Relaxed surfaces of IrNb5B4 (Pmmn)

Miller indices refer to the conventional cell with roughly a = 3.3 Å, b = 3.2 Å, c = 23.7 Å. A slab's termination, or an adsorbate's site, needn't be the most stable one. Unless it was free, the lattice is the bulk crystal's, which may come from another functional.

A (001) slab with B4IrNb3 beyond the crystal's formula (B16Ir4Nb18), relaxed in r2SCAN:
38
Lattice="3.1409 0 0 0 3.3408 0 0 0 57.2927" pbc="T T F"
Ir 0.785 0.835 7.644
Nb 2.356 2.506 9
B 0.785 0.835 9.867
B 2.356 0.835 10.813
Nb 0.785 2.506 11.567
Nb 2.356 0.835 13.408
B 0.785 2.506 14.171
B 2.356 2.506 15.183
Nb 0.785 0.835 15.938
Nb 2.356 2.506 17.779
B 0.785 0.835 18.534
B 2.356 0.835 19.547
Nb 0.785 2.506 20.304
Nb 2.356 0.835 22.153
B 0.785 2.506 22.904
B 2.356 2.506 23.899
Nb 0.785 0.835 24.651
Ir 2.356 2.506 26.329
Nb 0.785 0.835 27.826
Nb 2.356 2.506 29.467
Ir 0.785 0.835 30.964
Nb 2.356 2.506 32.641
B 0.785 0.835 33.394
B 2.356 0.835 34.389
Nb 0.785 2.506 35.14
Nb 2.356 0.835 36.989
B 0.785 2.506 37.745
B 2.356 2.506 38.758
Nb 0.785 0.835 39.514
Nb 2.356 2.506 41.355
B 0.785 0.835 42.11
B 2.356 0.835 43.121
Nb 0.785 2.506 43.885
Nb 2.356 0.835 45.725
B 0.785 2.506 46.479
B 2.356 2.506 47.426
Nb 0.785 0.835 48.292
Ir 2.356 2.506 49.649

A (001) slab with Ir2Nb2 beyond the crystal's formula (B8Ir4Nb12), relaxed in r2SCAN:
24
Lattice="3.1409 0 0 0 3.3408 0 0 0 42.9908" pbc="T T F"
Ir 2.356 2.506 7.579
Nb 0.785 0.835 8.792
Nb 2.356 2.506 10.531
Ir 0.785 0.835 12.034
Nb 2.356 2.506 13.704
B 0.785 0.835 14.452
B 2.356 0.835 15.452
Nb 0.785 2.506 16.205
Nb 2.356 0.835 18.049
B 0.785 2.506 18.806
B 2.356 2.506 19.82
Nb 0.785 0.835 20.576
Nb 2.356 2.506 22.414
B 0.785 0.835 23.171
B 2.356 0.835 24.185
Nb 0.785 2.506 24.941
Nb 2.356 0.835 26.785
B 0.785 2.506 27.539
B 2.356 2.506 28.538
Nb 0.785 0.835 29.287
Ir 2.356 2.506 30.957
Nb 0.785 0.835 32.46
Nb 2.356 2.506 34.199
Ir 0.785 0.835 35.412

A (001) slab with B8Nb6 beyond the crystal's formula (B32Ir6Nb36), relaxed in r2SCAN:
74
Lattice="3.3408 0 0 0 6.2819 0 0 0 57.2927" pbc="T T F"
Ir 0.835 5.495 7.638
Nb 2.506 0.813 9.046
Nb 2.506 3.895 9.046
B 0.835 2.354 9.849
B 0.835 5.495 9.834
B 0.835 0.795 10.8
B 0.835 3.913 10.8
Nb 2.506 5.495 11.549
Nb 2.506 2.354 11.594
Nb 0.835 0.782 13.414
Nb 0.835 3.926 13.414
B 2.506 2.354 14.173
B 2.506 5.495 14.165
B 2.506 0.783 15.185
B 2.506 3.925 15.185
Nb 0.835 2.354 15.938
Nb 0.835 5.495 15.94
Nb 2.506 0.784 17.779
Nb 2.506 3.925 17.779
B 0.835 2.355 18.535
B 0.835 5.496 18.535
B 0.835 0.784 19.549
B 0.835 3.926 19.549
Nb 2.506 2.355 20.307
Nb 2.506 5.496 20.308
Nb 0.835 0.785 22.151
Nb 0.835 3.925 22.151
B 2.506 2.355 22.904
B 2.506 5.496 22.904
B 2.506 0.785 23.9
B 2.506 3.926 23.9
Nb 0.835 2.355 24.652
Nb 0.835 5.496 24.652
Ir 2.506 0.786 26.328
Ir 2.506 3.925 26.328
Nb 0.835 2.356 27.825
Nb 0.835 5.496 27.825
Nb 2.506 0.785 29.467
Nb 2.506 3.927 29.468
Ir 0.835 2.355 30.965
Ir 0.835 5.498 30.965
Nb 2.506 0.786 32.641
Nb 2.506 3.927 32.641
B 0.835 2.356 33.393
B 0.835 5.497 33.393
B 0.835 0.786 34.389
B 0.835 3.927 34.389
Nb 2.506 2.356 35.141
Nb 2.506 5.497 35.141
Nb 0.835 0.786 36.985
Nb 0.835 3.927 36.985
B 2.506 2.357 37.744
B 2.506 5.497 37.744
B 2.506 0.786 38.758
B 2.506 3.927 38.758
Nb 0.835 2.357 39.513
Nb 0.835 5.497 39.513
Nb 2.506 0.786 41.354
Nb 2.506 3.927 41.353
B 0.835 2.358 42.108
B 0.835 5.497 42.108
B 0.835 0.787 43.119
B 0.835 3.928 43.128
Nb 2.506 2.359 43.878
Nb 2.506 5.496 43.878
Nb 0.835 0.787 45.699
Nb 0.835 3.928 45.744
B 2.506 2.346 46.493
B 2.506 5.51 46.493
B 2.506 0.787 47.444
B 2.506 3.928 47.459
Nb 0.835 2.328 48.247
Nb 0.835 5.528 48.246
Ir 2.506 3.928 49.655
